Relaxed structures from a DFT study of these cases:
- the reaction MoO2Cl2 → MoO2Cl* + Cl* on bare Pt(111)
- MoO2Cl2 adsorbed on bare Pt(111)

They can include metastable forms and reference structures, such as a clean host or a free molecule. Learned potentials proposed many of the starting structures, and made any amorphous part.

A slab (Cl2MoO2Pt64), relaxed in r2SCAN+rVV10 with the first 32 atoms held:
69
Lattice="11.1024 0 0 -5.5512 9.615 0 0 0 25" pbc="T T F"
Pt 0 1.602 6
Pt 2.776 1.602 6
Pt 5.551 1.602 6
Pt 8.327 1.602 6
Pt -1.388 4.006 6
Pt 1.388 4.006 6
Pt 4.163 4.006 6
Pt 6.939 4.006 6
Pt -2.776 6.41 6
Pt 0 6.41 6
Pt 2.776 6.41 6
Pt 5.551 6.41 6
Pt -4.163 8.814 6
Pt -1.388 8.814 6
Pt 1.388 8.814 6
Pt 4.163 8.814 6
Pt 1.388 0.801 8.266
Pt 4.163 0.801 8.266
Pt 6.939 0.801 8.266
Pt 9.715 0.801 8.266
Pt 0 3.205 8.266
Pt 2.776 3.205 8.266
Pt 5.551 3.205 8.266
Pt 8.327 3.205 8.266
Pt -1.388 5.609 8.266
Pt 1.388 5.609 8.266
Pt 4.163 5.609 8.266
Pt 6.939 5.609 8.266
Pt -2.776 8.012 8.266
Pt 0 8.012 8.266
Pt 2.776 8.012 8.266
Pt 5.551 8.012 8.266
Pt -1.371 2.415 10.51
Pt 1.4 2.397 10.496
Pt 4.177 2.4 10.501
Pt 6.956 2.423 10.543
Pt 2.788 4.81 10.495
Pt 5.575 4.803 10.52
Pt -4.13 7.192 10.525
Pt -1.382 7.196 10.537
Pt 1.372 7.19 10.541
Pt 4.176 7.206 10.491
Pt -5.539 9.599 10.494
Pt -2.768 9.608 10.497
Pt 0.015 9.609 10.498
Pt 2.789 9.608 10.485
Pt -2.751 4.799 10.574
Pt 0.001 4.808 10.55
Pt 8.36 1.547 12.773
Pt 0.054 1.555 12.772
Pt 2.807 1.59 12.791
Pt 5.564 1.578 12.787
Pt 1.458 3.977 12.769
Pt 4.17 3.996 12.777
Pt 2.839 6.408 12.796
Pt 5.547 6.436 12.778
Pt -4.146 8.818 12.795
Pt -1.367 8.848 12.773
Pt 1.442 8.841 12.789
Pt 4.195 8.806 12.797
Pt -1.33 3.922 12.87
Pt 6.927 3.979 12.862
Pt -2.796 6.458 12.88
Pt 0.109 6.458 12.851
O -0.296 6.583 14.904
Mo -1.889 5.842 15.101
Cl 6.939 4.317 15.172
Cl -1 3.663 15.366
O -2.612 6.634 16.388

A slab (Cl2MoO2Pt64), relaxed in r2SCAN+rVV10 with the first 32 atoms held:
69
Lattice="11.1024 0 0 -5.5512 9.615 0 0 0 25" pbc="T T F"
Pt 0 1.602 6
Pt 2.776 1.602 6
Pt 5.551 1.602 6
Pt 8.327 1.602 6
Pt -1.388 4.006 6
Pt 1.388 4.006 6
Pt 4.163 4.006 6
Pt 6.939 4.006 6
Pt -2.776 6.41 6
Pt 0 6.41 6
Pt 2.776 6.41 6
Pt 5.551 6.41 6
Pt -4.163 8.814 6
Pt -1.388 8.814 6
Pt 1.388 8.814 6
Pt 4.163 8.814 6
Pt 1.388 0.801 8.266
Pt 4.163 0.801 8.266
Pt 6.939 0.801 8.266
Pt 9.715 0.801 8.266
Pt 0 3.205 8.266
Pt 2.776 3.205 8.266
Pt 5.551 3.205 8.266
Pt 8.327 3.205 8.266
Pt -1.388 5.609 8.266
Pt 1.388 5.609 8.266
Pt 4.163 5.609 8.266
Pt 6.939 5.609 8.266
Pt -2.776 8.012 8.266
Pt 0 8.012 8.266
Pt 2.776 8.012 8.266
Pt 5.551 8.012 8.266
Pt -1.351 2.368 10.533
Pt 1.383 2.365 10.542
Pt 4.154 2.371 10.511
Pt 6.956 2.385 10.489
Pt 0.005 4.782 10.499
Pt 2.785 4.78 10.493
Pt 5.568 4.787 10.482
Pt 8.34 4.777 10.498
Pt -4.144 7.219 10.538
Pt -1.38 7.185 10.501
Pt 1.398 7.187 10.499
Pt 4.182 7.212 10.535
Pt 0.008 9.597 10.49
Pt 2.793 9.594 10.51
Pt -5.539 9.595 10.585
Pt -2.777 9.605 10.566
Pt 2.839 1.575 12.842
Pt 5.604 1.553 12.773
Pt 8.33 1.589 12.773
Pt 6.966 3.949 12.8
Pt -1.376 3.975 12.812
Pt 1.401 3.991 12.773
Pt 4.207 3.977 12.767
Pt -2.715 6.298 12.799
Pt 2.786 6.338 12.778
Pt 5.577 6.294 12.782
Pt 0.032 6.351 12.798
Pt -1.314 8.732 12.777
Pt 4.152 8.737 12.843
Pt 1.388 8.758 12.768
Pt -0.018 1.632 12.942
Pt -4.076 8.626 12.876
O -4.103 8.721 14.98
Mo 0.559 0.627 15.162
Cl 2.692 1.864 15.192
Cl 3.988 9.01 15.2
O 0.226 1.234 16.7

A slab (Cl2MoO2Pt64), relaxed in r2SCAN+rVV10 with the first 32 atoms held:
69
Lattice="11.1024 0 0 -5.5512 9.615 0 0 0 25" pbc="T T F"
Pt 0 1.602 6
Pt 2.776 1.602 6
Pt 5.551 1.602 6
Pt 8.327 1.602 6
Pt -1.388 4.006 6
Pt 1.388 4.006 6
Pt 4.163 4.006 6
Pt 6.939 4.006 6
Pt -2.776 6.41 6
Pt 0 6.41 6
Pt 2.776 6.41 6
Pt 5.551 6.41 6
Pt -4.163 8.814 6
Pt -1.388 8.814 6
Pt 1.388 8.814 6
Pt 4.163 8.814 6
Pt 1.388 0.801 8.266
Pt 4.163 0.801 8.266
Pt 6.939 0.801 8.266
Pt 9.715 0.801 8.266
Pt 0 3.205 8.266
Pt 2.776 3.205 8.266
Pt 5.551 3.205 8.266
Pt 8.327 3.205 8.266
Pt -1.388 5.609 8.266
Pt 1.388 5.609 8.266
Pt 4.163 5.609 8.266
Pt 6.939 5.609 8.266
Pt -2.776 8.012 8.266
Pt 0 8.012 8.266
Pt 2.776 8.012 8.266
Pt 5.551 8.012 8.266
Pt 0.03 0.008 10.532
Pt 2.777 0.007 10.546
Pt 5.524 0.012 10.535
Pt 8.329 0.027 10.485
Pt -1.388 2.427 10.493
Pt 1.385 2.421 10.494
Pt 4.172 2.424 10.5
Pt 6.949 2.429 10.497
Pt 0.001 4.834 10.516
Pt 2.779 4.829 10.501
Pt 5.557 4.826 10.498
Pt -2.772 4.857 10.529
Pt -4.149 7.234 10.531
Pt 1.372 7.23 10.539
Pt 4.167 7.237 10.498
Pt -1.385 7.234 10.567
Pt -0.015 1.682 12.792
Pt 2.785 1.699 12.767
Pt 5.591 1.708 12.794
Pt 8.336 1.658 12.804
Pt -1.392 4.012 12.78
Pt 1.413 4.034 12.777
Pt 6.939 4.037 12.801
Pt 4.175 4.061 12.797
Pt 0.048 6.428 12.85
Pt 5.53 6.433 12.775
Pt 2.808 6.454 12.783
Pt -4.255 8.91 12.841
Pt 1.452 8.892 12.783
Pt 4.128 8.868 12.788
Pt -2.792 6.369 12.868
Pt -1.277 8.959 12.854
Mo -2.719 7.712 14.966
O -4.206 8.63 14.96
O -1.472 8.941 14.973
Cl -0.096 6.21 15.143
Cl -3.008 6.434 16.803

A slab (Cl2MoO2Pt64), relaxed in r2SCAN+rVV10 with the first 32 atoms held:
69
Lattice="11.1024 0 0 -5.5512 9.615 0 0 0 25" pbc="T T F"
Pt 0 1.602 6
Pt 2.776 1.602 6
Pt 5.551 1.602 6
Pt 8.327 1.602 6
Pt -1.388 4.006 6
Pt 1.388 4.006 6
Pt 4.163 4.006 6
Pt 6.939 4.006 6
Pt -2.776 6.41 6
Pt 0 6.41 6
Pt 2.776 6.41 6
Pt 5.551 6.41 6
Pt -4.163 8.814 6
Pt -1.388 8.814 6
Pt 1.388 8.814 6
Pt 4.163 8.814 6
Pt 1.388 0.801 8.266
Pt 4.163 0.801 8.266
Pt 6.939 0.801 8.266
Pt 9.715 0.801 8.266
Pt 0 3.205 8.266
Pt 2.776 3.205 8.266
Pt 5.551 3.205 8.266
Pt 8.327 3.205 8.266
Pt -1.388 5.609 8.266
Pt 1.388 5.609 8.266
Pt 4.163 5.609 8.266
Pt 6.939 5.609 8.266
Pt -2.776 8.012 8.266
Pt 0 8.012 8.266
Pt 2.776 8.012 8.266
Pt 5.551 8.012 8.266
Pt -0.001 0.023 10.493
Pt 2.764 0.026 10.498
Pt 5.541 0.021 10.5
Pt 8.328 0.018 10.494
Pt -1.39 2.431 10.517
Pt 4.156 2.423 10.498
Pt 6.933 2.426 10.501
Pt 1.383 2.453 10.528
Pt -2.759 4.826 10.542
Pt 2.76 4.83 10.529
Pt 5.547 4.834 10.498
Pt -4.166 7.238 10.485
Pt -1.361 7.223 10.536
Pt 1.386 7.22 10.547
Pt 4.133 7.22 10.533
Pt -0.004 4.831 10.565
Pt 0.001 1.609 12.78
Pt 2.773 1.634 12.802
Pt 8.299 1.632 12.777
Pt 5.537 1.659 12.797
Pt 4.181 4.031 12.774
Pt 6.903 4.051 12.784
Pt -2.844 6.491 12.785
Pt 2.863 6.506 12.84
Pt 5.583 6.466 12.789
Pt -4.176 8.87 12.804
Pt -1.431 8.921 12.795
Pt 1.376 8.911 12.767
Pt 4.175 8.894 12.793
Pt -1.44 4.027 12.851
Pt 1.401 3.965 12.865
Pt -0.114 6.559 12.854
Mo 1.313 5.298 14.969
O 2.812 6.197 14.955
O 0.088 6.55 14.968
Cl -1.234 3.818 15.144
Cl 1.621 4.056 16.83

A slab (Cl2MoO2Pt64), relaxed in r2SCAN+rVV10 with the first 32 atoms held:
69
Lattice="11.1024 0 0 -5.5512 9.615 0 0 0 25" pbc="T T F"
Pt 0 1.602 6
Pt 2.776 1.602 6
Pt 5.551 1.602 6
Pt 8.327 1.602 6
Pt -1.388 4.006 6
Pt 1.388 4.006 6
Pt 4.163 4.006 6
Pt 6.939 4.006 6
Pt -2.776 6.41 6
Pt 0 6.41 6
Pt 2.776 6.41 6
Pt 5.551 6.41 6
Pt -4.163 8.814 6
Pt -1.388 8.814 6
Pt 1.388 8.814 6
Pt 4.163 8.814 6
Pt 1.388 0.801 8.266
Pt 4.163 0.801 8.266
Pt 6.939 0.801 8.266
Pt 9.715 0.801 8.266
Pt 0 3.205 8.266
Pt 2.776 3.205 8.266
Pt 5.551 3.205 8.266
Pt 8.327 3.205 8.266
Pt -1.388 5.609 8.266
Pt 1.388 5.609 8.266
Pt 4.163 5.609 8.266
Pt 6.939 5.609 8.266
Pt -2.776 8.012 8.266
Pt 0 8.012 8.266
Pt 2.776 8.012 8.266
Pt 5.551 8.012 8.266
Pt 2.783 0.004 10.493
Pt -1.384 2.403 10.5
Pt 1.39 2.408 10.505
Pt 4.16 2.425 10.53
Pt 6.939 2.404 10.504
Pt -2.774 4.811 10.5
Pt 0.001 4.808 10.497
Pt 2.777 4.818 10.534
Pt 5.541 4.805 10.53
Pt -4.164 7.212 10.498
Pt -1.382 7.211 10.506
Pt 1.398 7.207 10.534
Pt 4.154 7.205 10.529
Pt -5.551 9.613 10.498
Pt 0.017 9.601 10.53
Pt 2.768 9.607 10.53
Pt 0.001 1.603 12.79
Pt 2.762 1.582 12.783
Pt 5.553 1.603 12.772
Pt 8.343 1.62 12.776
Pt -1.39 4.004 12.791
Pt 1.356 3.993 12.783
Pt 6.962 4.011 12.776
Pt -2.774 6.41 12.791
Pt -0.026 6.388 12.783
Pt 5.586 6.44 12.785
Pt -4.154 8.818 12.792
Pt -1.412 8.811 12.783
Pt 4.207 8.828 12.785
Pt 4.159 4.009 12.86
Pt 2.778 6.411 12.894
Pt 1.389 8.808 12.86
Cl 4.019 4.264 15.219
Cl 1.537 8.558 15.219
Mo 2.786 6.416 15.435
O 1.586 5.721 16.395
O 4.004 7.118 16.367

A slab (Cl2MoO2Pt64), relaxed in r2SCAN+rVV10 with the first 32 atoms held:
69
Lattice="11.1024 0 0 -5.5512 9.615 0 0 0 25" pbc="T T F"
Pt 0 1.602 6
Pt 2.776 1.602 6
Pt 5.551 1.602 6
Pt 8.327 1.602 6
Pt -1.388 4.006 6
Pt 1.388 4.006 6
Pt 4.163 4.006 6
Pt 6.939 4.006 6
Pt -2.776 6.41 6
Pt 0 6.41 6
Pt 2.776 6.41 6
Pt 5.551 6.41 6
Pt -4.163 8.814 6
Pt -1.388 8.814 6
Pt 1.388 8.814 6
Pt 4.163 8.814 6
Pt 1.388 0.801 8.266
Pt 4.163 0.801 8.266
Pt 6.939 0.801 8.266
Pt 9.715 0.801 8.266
Pt 0 3.205 8.266
Pt 2.776 3.205 8.266
Pt 5.551 3.205 8.266
Pt 8.327 3.205 8.266
Pt -1.388 5.609 8.266
Pt 1.388 5.609 8.266
Pt 4.163 5.609 8.266
Pt 6.939 5.609 8.266
Pt -2.776 8.012 8.266
Pt 0 8.012 8.266
Pt 2.776 8.012 8.266
Pt 5.551 8.012 8.266
Pt 5.529 0.015 10.538
Pt 8.309 0.003 10.5
Pt 11.084 -0.001 10.499
Pt 1.379 2.393 10.51
Pt 6.903 2.391 10.52
Pt 9.69 2.409 10.496
Pt -0.02 4.81 10.483
Pt 2.783 4.793 10.549
Pt 5.529 4.798 10.519
Pt 8.308 4.808 10.488
Pt -1.406 7.238 10.529
Pt 1.369 7.212 10.496
Pt 4.146 7.212 10.504
Pt 6.927 7.211 10.494
Pt 2.771 0.007 10.565
Pt 4.137 2.395 10.567
Pt -0.092 1.599 12.776
Pt 8.303 1.608 12.8
Pt -1.431 4.009 12.794
Pt 1.294 4.029 12.773
Pt 6.943 4.014 12.77
Pt -2.83 6.388 12.784
Pt -0.036 6.389 12.778
Pt 2.72 6.443 12.794
Pt 5.519 6.431 12.778
Pt -4.249 8.787 12.781
Pt 1.383 8.802 12.778
Pt 4.114 8.815 12.798
Pt 2.645 1.588 12.871
Pt 5.582 1.597 12.877
Pt 4.085 4.077 12.853
Pt -1.417 8.772 12.865
O 4.463 3.826 14.896
Mo 4.61 2.071 15.1
Cl -1.134 8.959 15.176
Cl 2.278 1.766 15.38
O 5.654 1.844 16.39

A slab (Cl2MoO2Pt64), relaxed in r2SCAN+rVV10 with the first 32 atoms held:
69
Lattice="11.1024 0 0 -5.5512 9.615 0 0 0 25" pbc="T T F"
Pt 0 1.602 6
Pt 2.776 1.602 6
Pt 5.551 1.602 6
Pt 8.327 1.602 6
Pt -1.388 4.006 6
Pt 1.388 4.006 6
Pt 4.163 4.006 6
Pt 6.939 4.006 6
Pt -2.776 6.41 6
Pt 0 6.41 6
Pt 2.776 6.41 6
Pt 5.551 6.41 6
Pt -4.163 8.814 6
Pt -1.388 8.814 6
Pt 1.388 8.814 6
Pt 4.163 8.814 6
Pt 1.388 0.801 8.266
Pt 4.163 0.801 8.266
Pt 6.939 0.801 8.266
Pt 9.715 0.801 8.266
Pt 0 3.205 8.266
Pt 2.776 3.205 8.266
Pt 5.551 3.205 8.266
Pt 8.327 3.205 8.266
Pt -1.388 5.609 8.266
Pt 1.388 5.609 8.266
Pt 4.163 5.609 8.266
Pt 6.939 5.609 8.266
Pt -2.776 8.012 8.266
Pt 0 8.012 8.266
Pt 2.776 8.012 8.266
Pt 5.551 8.012 8.266
Pt 5.554 0.021 10.541
Pt -1.383 2.424 10.519
Pt 1.385 2.406 10.499
Pt 4.169 2.404 10.512
Pt 6.942 2.405 10.513
Pt -0.02 4.803 10.536
Pt 2.796 4.794 10.536
Pt 5.557 4.804 10.51
Pt -4.14 7.196 10.516
Pt -1.384 7.2 10.518
Pt 1.374 7.197 10.495
Pt 4.161 7.206 10.498
Pt -2.772 9.603 10.501
Pt 2.778 9.604 10.493
Pt 5.554 9.605 10.496
Pt 8.321 4.792 10.587
Pt 5.555 1.48 12.794
Pt 0.016 1.563 12.781
Pt 2.75 1.575 12.76
Pt 8.354 1.55 12.751
Pt 1.37 4 12.794
Pt 4.068 4.064 12.787
Pt 7.028 4.055 12.792
Pt 0.018 6.421 12.826
Pt 2.752 6.44 12.799
Pt 5.539 6.454 12.762
Pt -4.176 8.816 12.802
Pt -1.396 8.789 12.803
Pt 1.409 8.766 12.799
Pt 4.168 8.808 12.799
Pt -1.332 3.973 12.935
Pt -2.78 6.483 12.879
Cl 5.544 3.186 14.556
Mo -2.208 5.732 15.179
Cl -1.195 3.644 15.467
O -1.216 6.903 15.878
O 7.433 5.694 16.019
